Relaxed crystal structures

MgSnTeO6 (P-31c), relaxed in r2SCAN:
{"group": "P-31c", "cell": {"a": 5.198, "c": 9.013}, "sites": [["Mg", "2b", 0, 0, 0], ["Sn", "2c", "1/3", "2/3", 0.25], ["Te", "2d", "2/3", "1/3", 0.25], ["O", "12i", 0.9805, 0.3405, 0.1319]]}

MgGeTeO6 (P321), relaxed in r2SCAN:
{"group": "P321", "cell": {"a": 8.464, "c": 4.552}, "sites": [["Mg", "3e", 0.3634, 0, 0], ["Ge", "3f", 0.6937, 0, 0.5], ["Te", "1a", 0, 0, 0], ["Te", "2d", "1/3", "2/3", 0.4895], ["O", "6g", 0.1065, 0.2164, 0.2379], ["O", "6g", 0.1149, 0.5852, 0.2669], ["O", "6g", 0.2255, 0.4438, 0.7173]]}
